Relaxed crystal structures

MnNbMo6S16 (P-6m2), relaxed in r2SCAN:
{"group": "P-6m2", "cell": {"a": 6.426, "c": 12.591}, "sites": [["Mn", "1e", "2/3", "1/3", 0], ["Mo", "3j", 0.1677, 0.8323, 0], ["S", "2h", "1/3", "2/3", 0.1229], ["S", "6n", 0.828, 0.172, 0.1186], ["Nb", "1d", "1/3", "2/3", 0.5], ["Mo", "3k", 0.8339, 0.1661, 0.5], ["S", "2i", "2/3", "1/3", 0.3788], ["S", "6n", 0.1642, 0.8358, 0.3766]]}

TiMo6Se8 (P-1), relaxed in r2SCAN:
{"group": "P-1", "cell": {"a": 6.854, "b": 6.73, "c": 6.896, "alpha": 99.48, "beta": 91.49, "gamma": 94.37}, "sites": [["Ti", "1d", 0.5, 0, 0], ["Mo", "2i", 0.2398, 0.4192, 0.5442], ["Mo", "2i", 0.5496, 0.2343, 0.4082], ["Mo", "2i", 0.4183, 0.5297, 0.2381], ["Se", "2i", 0.2218, 0.1796, 0.1979], ["Se", "2i", 0.128, 0.7148, 0.383], ["Se", "2i", 0.3571, 0.1346, 0.709], ["Se", "2i", 0.7301, 0.3495, 0.1049]]}

TiMo4Re2Se8 (P-1), relaxed in r2SCAN:
{"group": "P-1", "cell": {"a": 6.819, "b": 6.8, "c": 6.908, "alpha": 99.56, "beta": 92.16, "gamma": 94.25}, "sites": [["Ti", "1d", 0.5, 0, 0], ["Re", "2i", 0.2425, 0.4179, 0.5445], ["Mo", "2i", 0.5498, 0.2378, 0.4086], ["Mo", "2i", 0.4161, 0.5294, 0.2418], ["Se", "2i", 0.2117, 0.1913, 0.2052], ["Se", "2i", 0.1227, 0.707, 0.3864], ["Se", "2i", 0.3577, 0.1364, 0.7025], ["Se", "2i", 0.7313, 0.3606, 0.1108]]}

Ti3Mo18Re6Se32 (P1), relaxed in r2SCAN:
{"group": "P1", "cell": {"a": 10.84, "b": 12.084, "c": 12.119, "alpha": 111.39, "beta": 107.44, "gamma": 107.18}, "sites": [["Ti", "1a", 0, 0, 0], ["Ti", "1a", 0.1947, 0.9304, 0.6722], ["Ti", "1a", 0.714, 0.2397, 0.9228], ["Mo", "1a", 0.0326, 0.8058, 0.1301], ["Mo", "1a", 0.0971, 0.7836, 0.3455], ["Mo", "1a", 0.1012, 0.2809, 0.8417], ["Mo", "1a", 0.2525, 0.6576, 0.5466], ["Mo", "1a", 0.2579, 0.1573, 0.0372], ["Mo", "1a", 0.3119, 0.1312, 0.2552], ["Mo", "1a", 0.3206, 0.6358, 0.764], ["Mo", "1a", 0.4059, 0.3732, 0.2801], ["Mo", "1a", 0.4157, 0.8765, 0.788], ["Mo", "1a", 0.4562, 0.0737, 0.1116], ["Mo", "1a", 0.5384, 0.3143, 0.1359], ["Mo", "1a", 0.5383, 0.8016, 0.6309], ["Mo", "1a", 0.5973, 0.7777, 0.8468], ["Mo", "1a", 0.7512, 0.1503, 0.5424], ["Mo", "1a", 0.821, 0.1248, 0.7581], ["Mo", "1a", 0.9008, 0.3671, 0.7813], ["Mo", "1a", 0.9424, 0.064, 0.6011], ["Mo", "1a", 0.9465, 0.5681, 0.1082], ["Re", "1a", 0.0294, 0.3009, 0.6257], ["Re", "1a", 0.4456, 0.5656, 0.6111], ["Re", "1a", 0.5984, 0.2876, 0.3467], ["Re", "1a", 0.752, 0.6553, 0.0418], ["Re", "1a", 0.8162, 0.6312, 0.2582], ["Re", "1a", 0.9039, 0.8717, 0.2823], ["Se", "1a", 0.0141, 0.0312, 0.8079], ["Se", "1a", 0.1292, 0.2231, 0.1915], ["Se", "1a", 0.1356, 0.7286, 0.7003], ["Se", "1a", 0.1693, 0.5103, 0.8586], ["Se", "1a", 0.1717, 0.0166, 0.3677], ["Se", "1a", 0.1754, 0.4225, 0.5228], ["Se", "1a", 0.1803, 0.9129, 0.0171], ["Se", "1a", 0.2122, 0.7181, 0.1947], ["Se", "1a", 0.2144, 0.2142, 0.6874], ["Se", "1a", 0.3499, 0.3966, 0.0697], ["Se", "1a", 0.3569, 0.8958, 0.5653], ["Se", "1a", 0.3765, 0.591, 0.4016], ["Se", "1a", 0.4076, 0.1091, 0.8996], ["Se", "1a", 0.4716, 0.3406, 0.4903], ["Se", "1a", 0.4764, 0.8456, 0.9966], ["Se", "1a", 0.4992, 0.5399, 0.818], ["Se", "1a", 0.5045, 0.0542, 0.3227], ["Se", "1a", 0.6291, 0.2143, 0.6963], ["Se", "1a", 0.6386, 0.7197, 0.194], ["Se", "1a", 0.6628, 0.4318, 0.0226], ["Se", "1a", 0.6727, 0.917, 0.5184], ["Se", "1a", 0.6787, 0.5207, 0.3737], ["Se", "1a", 0.7032, 0.0142, 0.8787], ["Se", "1a", 0.7134, 0.7086, 0.6932], ["Se", "1a", 0.7231, 0.2274, 0.2016], ["Se", "1a", 0.8383, 0.8935, 0.0788], ["Se", "1a", 0.8492, 0.3921, 0.5711], ["Se", "1a", 0.8754, 0.595, 0.8975], ["Se", "1a", 0.8758, 0.0955, 0.3934], ["Se", "1a", 0.9504, 0.8345, 0.4818], ["Se", "1a", 0.9846, 0.3473, 0.9997], ["Se", "1a", 0.9992, 0.5457, 0.3189]]}

Ti3Mo18Re6Se32 (R3), relaxed in PBEsol:
{"group": "R3", "cell": {"a": 19.654, "c": 10.659}, "sites": [["Ti", "9b", 0.3128, 0.4193, 0.1232], ["Mo", "9b", 0.0826, 0.0734, 0.3993], ["Mo", "9b", 0.0848, 0.5721, 0.3942], ["Re", "9b", 0.5808, 0.574, 0.3971], ["Mo", "9b", 0.5793, 0.0711, 0.3893], ["Re", "9b", 0.917, 0.9273, 0.6051], ["Mo", "9b", 0.9181, 0.4294, 0.6051], ["Mo", "9b", 0.4139, 0.4253, 0.5941], ["Mo", "9b", 0.4195, 0.926, 0.601], ["Se", "9b", 0.8493, 0.823, 0.0745], ["Se", "9b", 0.8556, 0.3294, 0.0746], ["Se", "9b", 0.3532, 0.8268, 0.0772], ["Se", "9b", 0.3605, 0.3287, 0.0504], ["Se", "9b", 0.1465, 0.1713, 0.9236], ["Se", "9b", 0.646, 0.6739, 0.9255], ["Se", "9b", 0.6427, 0.1766, 0.9428], ["Se", "9b", 0.1485, 0.669, 0.9123], ["Se", "3a", 0, 0, 0.2118], ["Se", "3a", 0, 0, 0.7926], ["Se", "9b", 0.5021, 0.5046, 0.2016], ["Se", "9b", 0.5023, -0.0018, 0.7965]]}

TiMo3Mn6Ge2 (P3m1), relaxed in r2SCAN:
{"group": "P3m1", "cell": {"a": 4.858, "c": 7.963}, "sites": [["Ti", "1b", "1/3", "2/3", 0.063], ["Mo", "1b", "1/3", "2/3", 0.4311], ["Mo", "1c", "2/3", "1/3", 0.5629], ["Mo", "1c", "2/3", "1/3", 0.9236], ["Ge", "1a", 0, 0, -0.0041], ["Ge", "1a", 0, 0, 0.4952], ["Mn", "3d", 0.8259, 0.1741, 0.2459], ["Mn", "3d", 0.174, 0.826, 0.745]]}

Mo3Fe4Si4 (Immm), relaxed in r2SCAN:
{"group": "Immm", "cell": {"a": 12.445, "b": 6.763, "c": 3.422}, "sites": [["Mo", "2d", 0.5, 0, 0.5], ["Mo", "4e", 0.1146, 0, 0], ["Fe", "8n", 0.3252, 0.1981, 0], ["Si", "4f", 0.2256, 0.5, 0], ["Si", "4h", 0, 0.1975, 0.5]]}

NbMo3Fe4Si3P (Pm), relaxed in r2SCAN:
{"group": "Pm", "cell": {"a": 6.23, "b": 3.412, "c": 7.359, "beta": 89.41}, "sites": [["Nb", "1a", 0.0377, 0, 0.6671], ["Mo", "1b", 0.4776, 0.5, 0.165], ["Mo", "1b", 0.9728, 0.5, 0.3344], ["Mo", "1a", 0.5467, 0, 0.8281], ["Fe", "1a", 0.1459, 0, 0.0595], ["Fe", "1b", 0.3731, 0.5, 0.5585], ["Fe", "1b", 0.873, 0.5, 0.9338], ["Fe", "1a", 0.6448, 0, 0.4396], ["Si", "1a", 0.2719, 0, 0.3604], ["Si", "1b", 0.2531, 0.5, 0.8686], ["P", "1b", 0.7401, 0.5, 0.6294], ["Si", "1a", 0.7733, 0, 0.1314]]}
